Relaxed point defects in BaSrAl2Ge2N6 (Pmc21)

Each is one defect in a periodic cell, named by the atoms that it adds and removes. Nearby atoms may have rearranged, and its site needn't be the most stable one. Unless it was free, the lattice is the bulk crystal's, which may come from another functional.

K in place of one Ba atom (Al16Ba7Ge16KN48Sr8, charge +1), loosely relaxed in r2SCAN:
96
Lattice="10.1495 -5.9703 0 -10.1495 -5.9703 0 0 -5.9703 -10.6561" pbc="T T T"
Ge -3.327 -15.774 -10.578
Ge 3.327 -15.771 -10.578
N 0.001 -12.955 -10.617
Al -1.825 -12.782 -10.551
Al 1.826 -12.78 -10.551
Ba -0.001 -10.14 -10.623
Ge -3.234 -9.814 -10.596
Ge 3.234 -9.812 -10.595
K -0.002 -15.782 -10.516
N -2.449 -12.618 -8.778
N 2.453 -12.615 -8.778
N -7.3 -9.674 -8.759
N -2.738 -9.661 -8.777
N 2.737 -9.658 -8.776
N 7.3 -9.677 -8.76
N -2.279 -6.691 -8.85
N 2.283 -6.688 -8.849
N -5.024 -7.533 -8.074
N 5.026 -7.533 -8.076
Ba 0.002 -13.842 -7.982
Sr -5.01 -10.852 -7.994
Sr 5.009 -10.852 -7.994
Ge -3.237 -8.034 -7.963
Ge 3.239 -8.032 -7.963
N 0 -4.794 -7.955
Ge -3.325 -14.009 -7.934
Ge 3.326 -14.007 -7.934
Al -8.35 -11.055 -7.931
Al -1.805 -11.071 -7.885
Al 1.804 -11.069 -7.884
Al 8.35 -11.056 -7.932
N 0 -10.751 -7.916
Ba 0.002 -7.857 -7.877
N -2.467 -5.316 -6.152
N 2.466 -5.313 -6.151
N -2.442 -11.274 -6.128
N 2.439 -11.271 -6.127
N -2.777 -8.251 -6.126
N -7.313 -8.243 -6.114
N 2.78 -8.249 -6.125
N 7.316 -8.245 -6.114
N 0.001 -13.071 -5.291
N -5.046 -10.314 -5.318
N 5.045 -10.315 -5.317
Ba -0.001 -10.16 -5.28
Ge -6.852 -9.878 -5.275
Ge -3.247 -9.87 -5.256
Ge 3.247 -9.869 -5.255
Ge 6.852 -9.88 -5.275
N 0.001 -7.172 -5.321
Sr -5.038 -7.019 -5.33
Sr 5.042 -7.017 -5.329
Ba -0.001 -4.145 -5.34
Al -1.835 -12.836 -5.245
Al 1.837 -12.835 -5.245
Al -1.816 -6.865 -5.234
Al 1.818 -6.863 -5.234
N -7.685 -6.681 -3.477
N -2.462 -6.683 -3.47
N 2.466 -6.681 -3.47
N 7.687 -6.683 -3.478
N -2.759 -3.733 -3.464
N 2.759 -3.73 -3.464
N -2.621 -9.701 -3.441
N 2.622 -9.699 -3.439
Ba 0.002 -2.081 -2.761
N -5.069 -7.687 -2.71
N 5.072 -7.685 -2.71
N 0 -4.932 -2.655
Ge -6.877 -8.095 -2.614
Ge -3.259 -8.09 -2.594
Ge 3.261 -8.088 -2.594
Ge 6.879 -8.096 -2.615
Al -1.82 -5.144 -2.578
Al 1.82 -5.143 -2.578
Sr -5.086 -4.917 -2.645
Sr 5.085 -4.915 -2.644
Al -1.885 -11.191 -2.466
Al 1.885 -11.19 -2.464
Ba 0.001 -7.847 -2.546
N 0 -11.387 -1.974
N -2.773 -8.217 -0.774
N 2.774 -8.215 -0.774
N -7.412 -5.305 -0.842
N -2.459 -5.277 -0.807
N 2.458 -5.274 -0.806
N 7.412 -5.306 -0.843
N -2.658 -2.254 -0.811
N 2.661 -2.252 -0.811
N 0.001 -0.418 -0.671
Sr -5.102 -6.971 -0.04
Sr 5.105 -6.971 -0.039
Al -8.313 -6.68 -0.02
Al 8.315 -6.681 -0.021
N -5.02 -4.217 -0.027
N 5.018 -4.219 -0.024

K in place of one Ba atom (Al40Ba19Ge40KN120Sr20, charge -1), relaxed in r2SCAN:
240
Lattice="-10.1495 -5.9703 10.6561 10.1495 -5.9703 10.6561 -10.1495 11.9405 5.328" pbc="T T T"
N -2.818 2.262 1.898
Al -1.799 0.876 2.748
Ge -3.289 3.888 2.728
N -2.44 0.684 4.532
N -2.807 -2.263 4.553
N 2.807 -2.26 4.552
N -2.816 3.706 4.556
N 0 -1.158 5.347
Sr -5.074 -1.043 5.305
N -5.079 1.609 5.27
Ba -0.001 1.892 5.344
Sr -5.073 4.926 5.31
Al -1.809 -0.867 5.423
Al 1.809 -0.865 5.423
Ge -6.867 2.079 5.395
Ge -3.289 2.076 5.389
Ge -6.866 8.056 5.389
N -2.81 -3.711 7.22
N 2.806 -3.709 7.218
N -7.718 -0.688 7.206
N -2.428 -0.692 7.202
N 2.429 -0.689 7.201
N -7.346 2.262 7.221
N -2.81 2.256 7.218
N -7.718 5.282 7.205
N -7.344 8.233 7.218
N -5.072 -1.611 7.924
N -5.073 4.361 7.931
Ba 0 -1.885 8.019
Sr -5.082 1.04 7.978
N 0 1.151 8.007
Ba -10.148 4.083 8.024
Sr -5.078 7.019 7.975
N -10.15 7.124 8.003
Ba -10.149 10.072 8.015
Ge -6.862 -2.08 8.055
Ge -3.287 -2.083 8.056
Ge 3.286 -2.081 8.055
Al -8.347 0.862 8.09
Al -1.809 0.866 8.089
Al 1.809 0.868 8.089
Ge -6.861 3.888 8.057
Ge -3.284 3.887 8.051
Al -8.342 6.841 8.09
N -7.668 -5.306 9.841
N 7.666 -5.308 9.843
N -2.434 -5.279 9.87
N 2.433 -5.277 9.868
N -2.802 -2.263 9.882
N 2.801 -2.261 9.88
N -7.333 -2.25 9.879
N -7.713 0.693 9.864
N -2.43 0.688 9.866
N 2.429 0.69 9.866
N -7.339 3.712 9.885
N -2.805 3.707 9.879
N -12.583 6.66 9.868
N -7.719 6.662 9.867
N -5.086 -4.333 10.605
N 5.085 -4.331 10.604
Sr -5.078 -1.06 10.641
Sr 5.079 -1.06 10.641
N -5.073 1.609 10.596
Sr -5.066 4.929 10.642
N -5.074 7.582 10.598
K -10.15 -4.139 10.677
Ba -0.001 -4.085 10.686
Ge -6.9 -3.887 10.717
Ge -3.296 -3.887 10.723
Ge 3.295 -3.885 10.722
Ge 6.899 -3.887 10.718
N 0 -1.153 10.669
N -10.149 -1.112 10.657
Al -11.959 -0.869 10.748
Al -8.339 -0.868 10.747
Ba -10.149 1.872 10.686
Ba 0 1.891 10.685
Ge -6.861 2.083 10.721
Ge -3.285 2.081 10.719
N -10.149 4.822 10.666
Al -1.806 5.103 10.75
Ba -10.151 7.862 10.68
Ge -13.44 8.052 10.722
Ge -6.862 8.054 10.721
Al -1.809 -0.868 10.754
Al 1.809 -0.867 10.754
Al -11.959 5.103 10.755
Al -8.34 5.104 10.755
N -7.718 -6.653 12.522
N -2.425 -6.663 12.533
N 2.428 -6.659 12.532
N 7.72 -6.656 12.524
N 2.803 -3.707 12.549
N -12.581 -0.694 12.526
N -7.716 -0.692 12.526
N -2.426 -0.693 12.532
N 2.428 -0.691 12.531
N -12.956 2.258 12.549
N -7.345 2.26 12.547
N -2.806 2.259 12.546
N -12.576 5.278 12.533
N -7.721 5.28 12.532
N -2.432 5.281 12.523
N -7.334 -3.706 12.553
N -2.805 -3.71 12.55
Sr -5.088 -4.921 13.297
Sr 5.085 -4.92 13.297
N 0 -4.821 13.33
Ba -10.149 -1.972 13.251
N -5.07 -1.604 13.266
N 5.071 -1.603 13.266
Sr -15.224 1.046 13.302
Sr -5.078 1.046 13.302
N -0.001 1.148 13.329
N -10.15 1.167 13.331
Ba -10.149 4.082 13.344
Ba 0 4.095 13.343
N -15.225 4.357 13.256
N -5.073 4.357 13.256
Sr -15.254 7.018 13.318
Sr -5.05 7.018 13.318
N -10.151 7.124 13.331
Al -8.351 -5.093 13.404
Al -1.809 -5.105 13.422
Al 1.81 -5.103 13.421
N -10.15 -4.819 13.372
Ge -6.859 -2.082 13.384
Ge -3.284 -2.083 13.387
Ge 3.285 -2.081 13.387
Ba 0.001 -1.887 13.351
Al -11.952 0.857 13.417
Al -8.348 0.858 13.416
Al -1.809 0.866 13.419
Al 1.808 0.868 13.418
Ge -13.438 3.887 13.385
Ge -6.861 3.888 13.384
Ge -3.282 3.89 13.383
Al -11.962 6.838 13.42
Al -8.339 6.839 13.419
N -2.806 -8.232 15.21
N 2.807 -8.23 15.209
N -7.71 -5.284 15.187
N -2.424 -5.286 15.2
N 2.425 -5.283 15.2
N -7.331 -2.263 15.212
N -2.802 -2.265 15.213
N 2.803 -2.263 15.213
N -12.583 0.689 15.193
N -7.718 0.691 15.191
N -2.432 0.685 15.195
N 2.431 0.688 15.194
N -17.498 3.708 15.208
N -12.961 3.711 15.213
N -7.336 3.713 15.212
N -2.801 3.707 15.209
N -5.07 -4.362 15.925
N -15.227 1.609 15.925
N -5.073 1.608 15.925
N 0.001 -7.137 16.001
Sr -5.073 -7.013 15.962
Ba 0 -4.088 16.016
Ge -6.86 -3.893 16.045
N -10.148 -1.166 15.969
N 0.001 -1.159 15.998
Sr -5.073 -1.045 15.966
Ba -10.15 1.884 16.008
Ba -0.001 1.894 16.01
Ge -13.439 2.082 16.046
Ge -6.861 2.084 16.045
Ge -3.284 2.084 16.046
N -10.149 4.819 15.992
N 0 4.765 15.989
Sr -15.253 4.946 15.961
Sr -5.043 4.947 15.961
Al -1.802 -6.846 16.094
Al 1.802 -6.844 16.094
Ge -3.282 -3.892 16.051
Al -11.953 -0.875 16.066
Al -8.344 -0.874 16.066
Al -1.807 -0.869 16.084
Al 1.809 -0.867 16.084
Al -18.508 5.124 16.073
Al -11.961 5.103 16.082
Al -8.337 5.104 16.081
Al -1.791 5.123 16.074
N -12.575 -0.695 17.85
N -7.721 -0.693 17.85
N -2.802 -9.677 17.875
N 2.799 -9.675 17.873
N -2.43 -6.661 17.863
N -7.34 -3.712 17.873
N -2.804 -3.71 17.877
N -2.428 -0.691 17.861
N -12.958 2.26 17.873
N -7.344 2.263 17.872
N -2.808 2.26 17.875
N -5.077 -7.581 18.58
Sr -5.068 -4.93 18.634
N -5.074 -1.61 18.587
Sr -5.076 1.048 18.632
N -10.151 1.146 18.646
N -15.225 4.36 18.582
N -5.073 4.36 18.582
Ge -3.288 -8.051 18.712
Al -1.802 -5.11 18.747
N 0 -4.801 18.655
Ge -6.863 -2.082 18.708
Ge -3.286 -2.083 18.713
Ba -10.148 -1.891 18.664
Al -11.959 0.864 18.74
Al -8.342 0.866 18.739
Al -1.809 0.869 18.747
Ge -17.016 3.895 18.706
Ge -13.437 3.888 18.711
Ge -6.861 3.89 18.71
Ge -3.282 3.892 18.708
Ba -10.148 4.082 18.679
Ba 0.001 -7.934 18.755
N -2.816 -8.221 20.536
N -2.436 -5.279 20.52
N -7.342 -2.262 20.534
N -2.809 -2.26 20.541
N -12.584 0.688 20.516
N -7.717 0.69 20.515
N -5.076 -4.361 21.252
N -10.149 -1.161 21.304
Sr -5.08 -1.041 21.299
N -5.079 1.612 21.254
Ba -10.151 1.895 21.342
Ge -6.863 -3.888 21.375
Ge -3.287 -3.889 21.378
Al -8.343 -0.866 21.405
Ge -13.433 2.081 21.378
Ge -6.869 2.083 21.377
N -7.345 -3.709 23.201
N -7.716 -0.687 23.178
N -10.151 1.138 23.936
Ge -6.867 -2.079 24.039
Al -11.946 0.868 24.087
Al -8.355 0.87 24.085
